Relaxed structures from a DFT study of interstitial H in amorphous In-Ga-Zn oxide (In:Ga:Zn = 1:2:1)

They can include metastable forms and reference structures, such as a clean host or a free molecule. Learned potentials proposed many of the starting structures, and made any amorphous part.

A periodic cell (Ga36HIn18O99Zn18, charge -1), relaxed in r2SCAN:
172
Lattice="12.9293 0 0 0 12.9293 0 0 0 12.9293" pbc="T T T"
Zn 5.004 2.28 0.018
O 11.416 5.983 0.002
O 7.428 6.305 0.119
O 6.152 11.24 0.079
In 5.647 5.343 0.432
Zn 12.573 7.525 0.421
Ga 4.748 12.463 0.438
In 9.405 5.938 0.608
O 4.482 7.392 0.639
Ga 2.437 10.817 0.631
In 5.258 9.368 0.749
Ga 7.849 11.929 0.673
O 0.881 4.094 0.821
O 11.512 9.098 1.008
O 0.635 0.604 1.084
O 3.667 4.721 1.111
Ga 12.008 1.56 1.324
O 9.278 7.936 1.389
O 5.107 0.98 1.496
O 10.306 0.959 1.462
O 1.131 7.855 1.517
In 2.735 6.667 1.565
O 4.043 10.996 1.621
O 1.2 10.825 1.961
O 7.585 2.331 2.434
O 6.071 4.891 2.434
O 9.198 4.985 2.474
O 7.704 12.421 2.467
Zn 7.847 8.234 2.635
Ga 10.549 8.839 2.613
O 6.095 8.903 2.566
Ga 0.788 12.513 2.587
Ga 0.895 3.66 2.669
O 12.373 2.526 2.844
Zn 0.597 9.162 2.8
Zn 9.159 1.309 2.932
Ga 7.64 4.084 2.946
Ga 6.228 1.082 3.013
O 9.039 9.804 3.105
In 4.174 4.311 3.246
O 2.482 2.896 3.27
O 11.092 7.198 3.502
Zn 3.649 11.49 3.479
O 12.197 12.814 3.524
O 3.325 6.245 3.57
O 0.496 5.127 3.653
O 4.97 2.459 3.814
O 11.837 9.63 3.824
O 2.143 12.833 3.8
Ga 9.738 5.995 3.916
Ga 8.284 11.258 3.851
O 4.718 0.022 4.08
Ga 3.344 1.424 4.128
O 8.38 7.177 4.207
Ga 5.64 9.377 4.29
O 3.856 9.827 4.408
Ga 11.876 1.6 4.517
O 1.001 8.163 4.499
O 10.056 1.862 4.568
O 7.082 1.017 4.742
O 6.687 10.818 4.704
O 7.674 4.205 4.796
Ga 12.071 7.922 4.939
O 9.571 12.05 4.868
In 11.585 11.374 4.959
Zn 12.079 4.682 5.081
In 1.71 6.088 5.084
Zn 4.66 6.636 5.188
O 10.216 4.956 5.33
O 4.815 4.727 5.379
O 6.021 7.925 5.355
O 12.759 2.948 5.482
In 6.106 3.023 5.491
In 2.354 9.267 5.708
O 0.845 10.786 5.816
In 5.926 12.473 5.827
Zn 1.298 12.703 5.762
Ga 7.783 7.508 5.872
O 12.34 0.438 6.026
In 8.83 0.887 5.982
O 2.535 1.438 5.966
O 12.678 6.361 5.991
O 3.081 7.293 6.235
O 2.198 4.424 6.337
Ga 8.751 4.349 6.366
O 11.011 8.342 6.41
Ga 1.324 2.866 6.509
O 5.114 1.514 6.81
O 7.745 2.649 6.925
O 8.121 8.985 6.943
O 8.093 6.056 6.993
O 4.299 11.865 6.984
O 7.672 12.373 6.994
O 11.32 11.245 7.051
Zn 3.932 4.659 7.175
Ga 3.55 0.564 7.434
Ga 11.398 0.095 7.613
In 10.05 9.697 7.697
O 9.952 1.189 7.8
O 2.435 9.454 7.83
O 1.769 12.518 7.806
In 12.148 7.194 7.861
In 0.632 10.672 8.02
Ga 6.305 2.224 8.119
O 5.561 3.882 8.145
O 9.544 4.256 8.12
O 4.926 8.485 8.052
Ga 3.176 7.57 8.202
Ga 6.727 8.78 8.227
Zn 4.338 10.373 8.199
O 0.93 2.5 8.281
O 1.15 6.966 8.549
O 3.672 5.838 8.689
O 12.05 9.255 8.713
Ga 7.656 11.893 8.738
Ga 8.806 6.038 8.754
O 6.42 10.494 8.866
Ga 9.761 2.651 8.978
O 6.515 0.729 9.096
Ga 1.191 0.824 9.077
O 9.373 11.079 9.083
O 12.383 12.851 9.134
O 10.537 6.738 9.156
O 3.195 1.145 9.269
O 7.773 7.712 9.279
Zn 0.087 3.566 9.714
Zn 5.053 4.948 9.718
O 11.361 2.527 9.867
O 4.04 10.919 10.147
O 7.898 5.344 10.247
O 3.049 8.018 10.249
Zn 3.258 2.857 10.323
O 1.012 10.441 10.267
O 8.481 2.432 10.431
H 4.756 3.394 10.436
In 1.376 6.238 10.428
Ga 12.386 9.458 10.531
O 12.361 5.172 10.647
Zn 3.791 12.759 10.587
Ga 11.891 0.973 10.748
O 1.799 4.078 10.725
Ga 2.675 9.786 10.683
O 7.678 11.875 10.693
O 0.824 1.109 10.903
Zn 6.094 10.542 10.862
Ga 11.134 6.622 10.982
Ga 9.574 11.409 10.987
In 7.031 0.916 11.054
In 7.298 7.238 11.218
O 10.373 0.153 11.348
O 5.297 6.081 11.268
O 12.667 7.781 11.267
O 10.896 10.091 11.331
Ga 7.896 3.969 11.419
Ga 4.044 7.377 11.698
O 9.604 7.55 11.708
O 5.813 8.78 11.671
O 5.106 0.596 11.758
O 2.455 6.187 12.233
O 6.345 3.523 12.342
O 3.126 2.519 12.408
Zn 12.201 4.24 12.514
O 2.97 9.463 12.491
Zn 1.818 1.086 12.58
In 9.641 1.847 12.608
O 11.771 2.331 12.554
O 9.296 3.951 12.603
Ga 2.373 4.239 12.646
O 2.934 12.351 12.592
Ga 10.01 9.104 12.79
O 8.945 10.686 12.772
O 7.911 0.71 12.887

A periodic cell (Ga36HIn18O99Zn18, charge -1), relaxed in HSE06:
172
Lattice="12.9293 0 0 0 12.9293 0 0 0 12.9293" pbc="T T T"
O 11.397 6.012 0.017
O 7.437 6.323 0.143
In 5.683 5.324 0.438
Zn 12.571 7.553 0.417
Ga 4.741 12.489 0.414
In 9.4 5.938 0.622
O 4.484 7.385 0.649
Ga 2.451 10.849 0.638
Ga 7.774 11.917 0.577
In 5.23 9.373 0.73
O 0.907 4.16 0.873
O 11.502 9.113 1.027
O 0.641 0.625 1.114
O 3.697 4.719 1.099
Ga 12.012 1.573 1.383
O 9.279 7.949 1.405
O 10.319 0.944 1.518
O 5.1 1.002 1.465
O 1.141 7.835 1.515
In 2.743 6.65 1.556
O 4.054 11.032 1.617
O 1.205 10.839 1.954
O 7.422 12.304 2.35
O 6.111 4.794 2.41
O 7.684 2.24 2.488
O 9.218 4.986 2.48
O 6.106 8.957 2.541
Ga 10.539 8.838 2.625
Ga 0.796 12.518 2.599
Ga 0.909 3.68 2.707
Zn 7.842 8.228 2.65
Zn 0.598 9.163 2.785
O 12.401 2.537 2.897
Ga 7.696 4.012 2.935
Ga 6.243 1.047 2.971
Zn 9.258 1.195 3.084
In 4.198 4.286 3.229
O 9.045 9.794 3.197
O 2.49 2.899 3.296
O 11.088 7.228 3.537
Zn 3.653 11.489 3.481
O 12.2 12.859 3.511
O 3.321 6.202 3.556
O 0.493 5.128 3.705
Ga 8.129 11.256 3.719
O 4.973 2.439 3.79
O 11.827 9.67 3.823
O 2.127 12.812 3.836
Ga 9.744 6.002 3.918
O 4.702 0.021 4.091
Ga 3.344 1.416 4.151
O 8.368 7.156 4.206
Ga 5.61 9.362 4.274
O 3.831 9.813 4.402
O 9.422 12.349 4.41
O 0.998 8.18 4.492
Ga 11.909 1.651 4.582
O 7.051 1.012 4.748
O 10.107 1.956 4.703
O 6.647 10.797 4.723
O 7.697 4.179 4.782
In 11.327 11.454 4.758
Ga 12.084 7.954 4.96
In 1.716 6.082 5.101
Zn 12.083 4.708 5.152
Zn 4.651 6.607 5.168
O 10.219 4.995 5.347
O 6.011 7.9 5.306
In 6.123 2.994 5.445
O 4.844 4.701 5.373
O 12.779 2.979 5.555
In 2.354 9.244 5.718
In 5.93 12.476 5.827
Zn 1.268 12.635 5.771
Ga 7.759 7.485 5.864
O 12.361 0.419 6.017
In 8.8 0.925 5.991
O 2.533 1.428 5.983
O 12.707 6.4 6.024
O 0.857 10.72 5.972
O 3.085 7.285 6.232
O 2.227 4.426 6.355
Ga 8.755 4.358 6.358
O 11.031 8.35 6.437
Ga 1.359 2.87 6.54
O 10.829 11.382 6.741
O 5.113 1.529 6.806
O 7.728 2.664 6.916
O 8.121 8.951 6.935
O 8.085 6.051 7
O 4.342 11.877 7.015
O 7.71 12.344 6.955
Zn 3.971 4.645 7.178
Ga 3.563 0.567 7.434
Ga 11.342 0.048 7.53
In 10.032 9.717 7.649
O 9.939 1.193 7.8
O 2.549 9.419 7.849
O 1.813 12.518 7.826
In 12.165 7.25 7.879
O 4.988 8.453 8.045
Ga 6.305 2.227 8.107
O 9.547 4.257 8.112
In 0.827 10.636 8.108
O 5.551 3.867 8.205
Ga 3.241 7.57 8.215
Ga 6.772 8.762 8.246
Zn 4.411 10.359 8.207
O 0.935 2.505 8.306
O 1.138 7.029 8.605
O 3.664 5.833 8.691
O 12.078 9.398 8.67
Ga 7.683 11.889 8.717
Ga 8.829 6.04 8.756
O 6.457 10.481 8.867
Ga 1.181 0.822 9.05
Ga 9.756 2.652 8.969
O 12.36 12.781 9.031
O 6.561 0.722 9.06
O 9.384 11.048 9.091
O 10.563 6.758 9.154
O 3.192 1.149 9.272
O 7.798 7.693 9.298
Zn 5.018 4.939 9.749
Zn 0.055 3.552 9.762
O 11.35 2.487 9.871
O 4.062 10.915 10.15
Zn 3.215 2.851 10.321
O 7.994 5.359 10.293
O 3.103 8.013 10.276
O 1.063 10.405 10.301
O 8.466 2.446 10.397
In 1.365 6.229 10.441
H 4.705 3.414 10.505
Ga 12.383 9.483 10.511
Ga 11.848 0.873 10.63
Zn 3.812 12.759 10.574
O 1.765 4.077 10.745
O 12.351 5.184 10.679
Ga 2.734 9.766 10.724
O 7.698 11.886 10.674
O 0.759 1.027 10.868
Zn 6.101 10.53 10.86
In 7.054 0.923 11.02
Ga 11.13 6.637 10.989
Ga 9.57 11.397 10.984
In 7.326 7.229 11.233
O 5.339 6.066 11.282
O 12.649 7.807 11.254
O 10.915 10.111 11.349
O 10.374 0.137 11.362
Ga 7.917 3.953 11.42
O 5.127 0.623 11.725
Ga 4.083 7.344 11.706
O 9.61 7.572 11.717
O 5.834 8.753 11.679
O 2.475 6.172 12.218
O 6.352 3.526 12.327
O 3.075 2.506 12.411
O 3.011 9.485 12.531
Zn 1.763 1.069 12.553
O 9.274 3.926 12.643
Zn 12.197 4.27 12.582
O 2.933 12.366 12.574
In 9.668 1.839 12.681
O 11.758 2.389 12.654
Ga 2.372 4.236 12.66
O 7.934 0.704 12.845
Ga 10.013 9.111 12.796
O 8.918 10.671 12.756
Zn 4.978 2.293 12.904
O 6.086 11.231 12.902

A periodic cell (Ga36HIn18O99Zn18, charge -1), relaxed in r2SCAN:
172
Lattice="12.9293 0 0 0 12.9293 0 0 0 12.9293" pbc="T T T"
Zn 5.065 2.284 0.033
O 6.196 11.255 0.243
In 5.648 5.37 0.279
Zn 12.607 7.538 0.372
In 9.411 5.936 0.519
Ga 4.786 12.478 0.494
O 4.495 7.381 0.589
Ga 2.432 10.858 0.656
Ga 7.899 11.956 0.7
O 0.934 3.907 0.751
In 5.268 9.383 0.872
O 3.756 4.623 1.002
O 11.451 9.057 0.953
O 0.666 0.632 1.057
Ga 12.026 1.577 1.265
O 9.159 7.891 1.313
O 10.316 1.002 1.408
In 2.7 6.633 1.4
O 5.1 1.025 1.538
O 1.112 7.862 1.514
O 4.03 10.997 1.673
O 1.173 10.857 1.962
O 6.105 4.974 2.329
O 7.542 2.344 2.437
O 9.121 5.042 2.41
Ga 10.522 8.814 2.547
O 7.842 12.461 2.508
Ga 0.895 3.64 2.625
Ga 0.779 12.548 2.571
Zn 7.84 8.163 2.709
O 6.068 8.786 2.658
Zn 9.109 1.251 2.847
O 12.362 2.507 2.814
Zn 0.605 9.179 2.77
Ga 7.605 4.101 2.922
Ga 6.174 1.188 3.085
O 9.014 9.755 3.055
O 2.492 2.93 3.238
In 4.206 4.403 3.17
O 3.203 6.181 3.381
O 11.09 7.191 3.423
Zn 3.665 11.518 3.525
O 12.171 12.793 3.5
O 0.452 5.124 3.562
O 11.817 9.612 3.764
Ga 8.302 11.206 3.837
O 2.143 12.859 3.782
O 4.952 2.576 3.859
Ga 9.756 5.986 3.856
O 4.706 0.107 4.092
Ga 3.305 1.486 4.117
O 8.463 7.198 4.312
Ga 5.655 9.308 4.378
Ga 11.809 1.567 4.462
O 9.972 1.764 4.534
O 1.009 8.199 4.477
O 3.903 9.874 4.491
O 6.674 10.824 4.655
O 7.033 1.082 4.838
O 7.612 4.168 4.781
In 1.738 6.151 4.911
Ga 12.046 7.942 4.874
O 9.585 11.889 4.942
Zn 12.133 4.686 5.027
In 11.637 11.328 4.96
O 10.242 4.816 5.149
O 12.65 2.903 5.451
O 6.185 7.978 5.516
In 6.011 3.073 5.598
O 4.723 4.757 5.704
In 2.353 9.276 5.702
Zn 1.284 12.714 5.725
O 0.829 10.801 5.75
In 5.898 12.458 5.819
In 8.82 0.722 5.945
O 2.504 1.466 5.935
O 12.662 6.403 5.906
O 12.304 0.419 5.997
Ga 7.95 7.534 6.014
Ga 8.822 4.215 6.217
O 1.907 4.459 6.235
Zn 4.986 6.668 6.18
O 3.069 7.264 6.278
O 10.974 8.386 6.352
Ga 1.214 2.811 6.457
O 5.023 1.616 6.922
O 8.432 5.955 6.965
O 4.278 11.89 6.97
O 7.623 12.283 6.975
O 11.38 11.22 7.077
O 7.484 2.91 7.151
Zn 3.454 4.825 7.208
Ga 3.502 0.573 7.435
O 8.179 8.711 7.412
Ga 11.406 0.084 7.603
H 6.877 5.842 7.638
O 9.878 1.076 7.761
In 12.191 7.257 7.771
O 2.344 9.511 7.8
In 10.061 9.717 7.75
O 1.739 12.54 7.755
O 9.833 3.972 7.884
O 6.058 6.295 7.907
In 0.57 10.714 8.001
O 4.775 8.521 8.122
O 0.939 2.468 8.246
Zn 4.357 10.426 8.224
Ga 6.164 2.206 8.306
Ga 3.012 7.674 8.252
Ga 9.269 5.589 8.607
O 1.121 7.081 8.578
Ga 6.6 8.527 8.588
O 12 9.233 8.711
Ga 7.591 11.837 8.749
O 3.403 5.839 8.796
O 6.376 10.419 8.891
Ga 9.76 2.488 8.984
O 6.552 0.623 9.097
Ga 1.204 0.811 9.087
O 10.68 6.634 9.118
O 9.351 11.137 9.076
O 12.388 12.842 9.124
O 3.192 1.085 9.277
O 5.124 3.392 9.258
Zn 5.214 5.344 9.421
Zn 0.132 3.527 9.688
O 11.389 2.475 9.818
O 8.061 5.335 9.955
Zn 3.462 2.888 10.15
O 0.957 10.472 10.234
O 3.98 10.936 10.16
In 1.548 6.143 10.348
O 3.01 8.053 10.299
O 8.47 2.478 10.391
Ga 12.368 9.45 10.523
O 1.931 4.006 10.602
O 12.475 5.13 10.64
Ga 2.603 9.828 10.716
O 7.643 11.834 10.739
Zn 3.793 12.771 10.652
Ga 11.91 0.963 10.772
In 7.462 7.32 10.843
O 0.836 1.07 10.908
Zn 6.062 10.571 10.889
Ga 11.255 6.587 10.978
Ga 9.547 11.428 10.985
In 7.064 0.932 11.051
O 5.245 6.129 11.17
O 10.345 0.176 11.305
O 12.692 7.798 11.262
O 10.867 10.102 11.286
Ga 7.884 4.148 11.393
O 9.673 7.544 11.603
Ga 4.246 7.602 11.627
O 5.166 0.55 11.789
O 5.695 8.891 11.769
O 3.254 2.499 12.218
O 6.313 3.51 12.177
O 2.321 6.075 12.274
O 11.786 2.315 12.486
O 9.345 3.96 12.511
Zn 12.272 4.225 12.488
O 7.531 5.996 12.52
O 2.856 9.489 12.513
Zn 1.873 1.138 12.558
In 9.639 1.886 12.55
Ga 2.429 4.172 12.568
O 2.973 12.391 12.647
Ga 9.981 9.098 12.723
O 8.973 10.706 12.786
O 7.93 0.731 12.895
O 11.447 5.961 12.899

A periodic cell (Ga36HIn18O99Zn18, charge -1), relaxed in HSE06:
172
Lattice="12.9293 0 0 0 12.9293 0 0 0 12.9293" pbc="T T T"
Zn 5.065 2.294 0.001
In 5.662 5.387 0.233
O 6.215 11.279 0.3
Zn 12.616 7.54 0.36
In 9.406 5.928 0.521
Ga 4.811 12.501 0.512
O 4.476 7.417 0.567
Ga 2.441 10.886 0.663
Ga 7.929 11.957 0.699
O 0.921 3.842 0.757
O 3.768 4.631 0.928
In 5.283 9.409 0.897
O 11.447 9.053 0.963
O 0.648 0.604 1.055
Ga 12.031 1.581 1.25
O 9.165 7.88 1.311
O 10.321 1.031 1.398
In 2.701 6.657 1.366
O 5.108 1.057 1.542
O 1.097 7.839 1.541
O 4.037 11.006 1.677
O 1.197 10.861 1.98
O 6.09 4.947 2.278
O 9.098 5.051 2.409
O 7.526 2.345 2.453
O 7.935 12.428 2.499
Ga 0.878 3.624 2.631
Ga 10.523 8.792 2.553
Ga 0.763 12.541 2.579
Zn 7.844 8.146 2.714
O 6.066 8.777 2.668
Zn 9.092 1.229 2.831
O 12.371 2.469 2.822
Zn 0.6 9.179 2.768
Ga 7.588 4.103 2.918
In 4.177 4.353 3.029
Ga 6.131 1.253 3.115
O 9.022 9.714 3.093
O 2.491 2.902 3.192
O 3.176 6.106 3.332
O 11.08 7.178 3.442
Zn 3.656 11.527 3.53
O 12.161 12.764 3.513
O 0.439 5.093 3.583
O 11.819 9.594 3.774
Ga 8.318 11.186 3.839
O 2.124 12.86 3.792
O 4.925 2.622 3.898
Ga 9.746 5.973 3.859
O 4.681 0.14 4.09
Ga 3.277 1.489 4.133
O 8.452 7.175 4.323
Ga 5.657 9.317 4.383
Ga 11.795 1.545 4.463
O 9.962 1.722 4.527
O 1.014 8.18 4.48
O 3.904 9.883 4.507
O 6.664 10.843 4.631
O 7.017 1.08 4.837
O 7.589 4.167 4.773
In 1.742 6.135 4.89
Ga 12.052 7.926 4.88
In 11.635 11.306 4.966
O 9.585 11.849 4.974
Zn 12.121 4.675 5.058
O 10.222 4.796 5.144
O 12.634 2.882 5.457
O 6.195 8 5.532
In 5.98 3.124 5.629
In 2.349 9.259 5.695
Zn 1.273 12.701 5.729
O 0.828 10.781 5.754
In 5.891 12.469 5.803
In 8.811 0.696 5.928
O 2.493 1.47 5.938
O 4.77 4.798 5.876
O 12.667 6.396 5.92
O 12.299 0.404 5.993
Ga 7.956 7.533 6.019
Ga 8.794 4.212 6.214
O 1.901 4.445 6.212
Zn 4.992 6.711 6.246
O 3.053 7.259 6.276
O 10.998 8.383 6.363
Ga 1.199 2.806 6.456
O 5.012 1.634 6.93
O 8.426 5.948 6.973
O 4.29 11.907 6.967
O 7.602 12.292 6.966
O 7.467 2.926 7.146
O 11.392 11.209 7.081
Zn 3.403 4.834 7.239
Ga 3.502 0.578 7.435
O 8.2 8.694 7.423
Ga 11.4 0.074 7.593
O 9.873 1.064 7.74
H 6.926 5.938 7.702
In 10.075 9.71 7.748
In 12.208 7.26 7.776
O 2.333 9.505 7.782
O 1.736 12.537 7.752
O 9.825 3.954 7.868
O 6.123 6.404 7.989
In 0.575 10.705 7.987
O 4.759 8.529 8.125
O 0.948 2.469 8.244
Zn 4.361 10.436 8.221
Ga 6.16 2.212 8.307
Ga 2.997 7.689 8.26
Ga 9.3 5.571 8.594
O 1.121 7.083 8.606
Ga 6.595 8.499 8.58
O 12.001 9.23 8.707
Ga 7.592 11.825 8.731
O 3.404 5.869 8.812
O 6.384 10.404 8.87
Ga 9.76 2.472 8.967
O 6.575 0.636 9.095
Ga 1.2 0.808 9.079
O 10.708 6.611 9.11
O 9.348 11.125 9.063
O 12.382 12.859 9.109
O 3.19 1.075 9.276
O 5.133 3.405 9.264
Zn 5.214 5.36 9.425
Zn 0.132 3.53 9.684
O 11.385 2.475 9.803
O 8.121 5.339 9.967
Zn 3.468 2.878 10.149
O 0.955 10.47 10.204
O 3.974 10.943 10.156
O 3.018 8.067 10.323
O 8.477 2.472 10.381
In 1.569 6.141 10.36
Ga 12.369 9.456 10.513
O 1.944 4.013 10.59
O 12.489 5.133 10.644
Ga 2.593 9.843 10.719
O 7.646 11.823 10.72
Zn 3.805 12.777 10.667
Ga 11.905 0.964 10.753
In 7.568 7.333 10.825
O 0.828 1.058 10.899
Zn 6.072 10.569 10.854
In 7.088 0.911 11.042
Ga 11.272 6.586 10.974
Ga 9.555 11.427 10.971
O 5.207 6.136 11.181
O 10.345 0.177 11.289
O 12.681 7.814 11.263
O 10.883 10.119 11.286
Ga 7.898 4.135 11.379
O 9.697 7.568 11.589
Ga 4.311 7.668 11.604
O 5.195 0.553 11.791
O 5.695 8.951 11.804
O 3.241 2.49 12.208
O 6.32 3.533 12.163
O 2.179 6.038 12.323
In 9.65 1.886 12.543
O 11.783 2.315 12.473
O 9.329 3.949 12.524
Zn 12.277 4.232 12.489
O 7.544 6.022 12.502
O 2.799 9.52 12.512
Zn 1.857 1.129 12.557
Ga 2.397 4.155 12.559
Ga 10 9.108 12.72
O 2.999 12.412 12.663
O 8.979 10.701 12.766
O 7.955 0.724 12.875
O 11.428 5.961 12.888

A periodic cell (Ga36In18O99Zn18), relaxed in r2SCAN:
171
Lattice="12.9293 0 0 0 12.9293 0 0 0 12.9293" pbc="T T T"
Zn 5.02 2.205 0.035
O 6.167 11.216 0.134
In 5.601 5.253 0.361
Zn 12.565 7.483 0.379
Ga 4.743 12.417 0.434
O 4.465 7.37 0.629
Ga 2.438 10.782 0.599
O 0.885 4.001 0.698
In 9.427 5.845 0.653
Ga 7.858 11.921 0.693
In 5.297 9.319 0.787
O 11.436 9.005 0.962
O 0.711 0.654 1.056
O 3.62 4.699 1.077
Ga 12.026 1.518 1.27
O 9.153 7.845 1.33
O 10.328 0.896 1.425
O 5.07 0.933 1.515
O 1.094 7.826 1.501
In 2.711 6.648 1.555
O 4.033 10.926 1.612
O 1.161 10.817 1.893
O 7.547 2.276 2.447
O 6.044 4.861 2.384
O 9.134 4.965 2.51
O 7.709 12.416 2.507
Ga 0.816 12.515 2.534
Ga 0.878 3.627 2.571
O 6.044 8.792 2.633
Ga 10.489 8.79 2.56
Zn 7.813 8.165 2.693
Zn 0.539 9.174 2.737
O 12.329 2.527 2.777
Zn 9.15 1.266 2.862
Ga 7.591 4.03 2.939
Ga 6.211 1.031 3.033
O 8.984 9.769 2.996
O 2.461 2.879 3.208
In 4.15 4.282 3.215
O 0.466 5.117 3.53
O 11.034 7.167 3.454
Zn 3.681 11.458 3.458
O 12.226 12.805 3.489
O 3.332 6.213 3.552
O 2.181 12.802 3.743
O 4.942 2.443 3.806
O 11.769 9.614 3.765
Ga 8.291 11.195 3.841
Ga 9.694 5.974 3.942
Ga 3.325 1.403 4.071
O 4.752 12.925 4.077
O 8.385 7.187 4.304
O 0.947 8.19 4.441
Ga 5.631 9.306 4.357
Ga 11.844 1.574 4.454
O 10.007 1.774 4.541
O 3.87 9.837 4.465
O 6.71 10.743 4.721
O 7.048 1.021 4.831
O 7.633 4.128 4.785
Ga 12.007 7.94 4.88
In 11.631 11.356 4.945
O 9.578 11.931 4.9
Zn 12.067 4.669 4.992
In 1.632 6.129 4.96
Zn 4.619 6.619 5.186
O 10.2 4.88 5.293
O 12.71 2.929 5.402
O 6.025 7.853 5.429
In 6.059 2.963 5.51
O 4.788 4.697 5.472
In 2.292 9.286 5.674
O 0.805 10.825 5.743
Zn 1.3 12.717 5.735
In 5.934 12.4 5.817
O 2.51 1.445 5.894
O 12.615 6.372 5.908
O 12.319 0.439 5.995
In 8.83 0.766 5.971
Ga 7.778 7.431 5.988
O 2.043 4.447 6.225
O 2.993 7.28 6.163
Ga 8.742 4.237 6.312
Ga 1.267 2.839 6.427
O 10.968 8.357 6.371
O 4.998 1.744 6.939
O 8.142 5.925 7.026
O 4.307 11.967 6.986
O 7.655 12.287 6.996
O 7.532 2.817 7.096
Zn 3.673 4.83 7.08
O 11.355 11.241 7.067
O 8.085 8.819 7.177
Ga 3.527 0.649 7.419
Ga 11.417 0.112 7.601
In 10.032 9.709 7.681
O 9.904 1.125 7.781
In 12.162 7.212 7.796
O 4.713 8.68 7.824
O 2.264 9.476 7.786
O 1.788 12.544 7.776
O 9.699 4.079 8.007
In 0.542 10.738 8.013
Ga 3.095 7.638 8.13
O 0.953 2.494 8.212
Ga 6.492 8.735 8.242
Zn 4.205 10.498 8.203
Ga 6.182 2.27 8.308
O 3.864 5.958 8.53
O 1.17 6.902 8.486
Ga 9 5.706 8.678
O 12.006 9.211 8.695
Ga 7.614 11.867 8.767
Ga 9.776 2.545 9.018
O 6.407 10.437 8.964
O 6.538 0.672 9.098
Ga 1.237 0.848 9.065
O 10.537 6.687 9.105
O 9.343 11.049 9.08
O 12.426 12.833 9.104
O 5.254 3.567 9.237
O 6.821 7.223 9.204
O 3.231 1.192 9.258
Zn 5.532 5.582 9.416
Zn 0.159 3.556 9.65
O 11.426 2.479 9.807
Zn 3.548 3.05 10.095
O 3.959 10.931 10.123
O 8.095 5.281 10.206
O 3.034 7.995 10.217
O 0.964 10.419 10.26
In 1.33 6.26 10.408
O 8.531 2.428 10.479
Ga 12.352 9.435 10.508
O 1.969 4.154 10.568
O 12.379 5.119 10.61
Zn 3.81 12.777 10.555
Ga 2.634 9.773 10.66
O 7.71 11.895 10.723
Ga 11.941 0.965 10.759
O 0.866 1.12 10.878
Ga 11.104 6.581 10.945
Zn 6.229 10.519 10.956
Ga 9.581 11.406 10.975
In 7.037 0.951 11.064
In 7.374 7.216 11.198
O 12.63 7.742 11.22
O 10.409 0.126 11.304
O 5.197 6.035 11.309
O 10.875 10.069 11.318
Ga 7.921 4.033 11.537
O 9.538 7.587 11.591
Ga 3.93 7.304 11.721
O 5.128 0.533 11.758
O 6.043 8.779 11.784
O 3.246 2.568 12.198
O 6.312 3.412 12.24
O 2.364 6.203 12.247
Zn 12.167 4.178 12.446
Zn 1.906 1.128 12.522
O 11.789 2.256 12.488
Ga 2.393 4.223 12.538
O 2.953 9.42 12.455
In 9.654 1.777 12.56
O 2.941 12.34 12.605
O 9.384 3.864 12.653
Ga 9.948 9.084 12.745
O 7.518 5.859 12.771
O 11.377 5.96 12.846
O 8.95 10.687 12.78
O 7.906 0.694 12.91
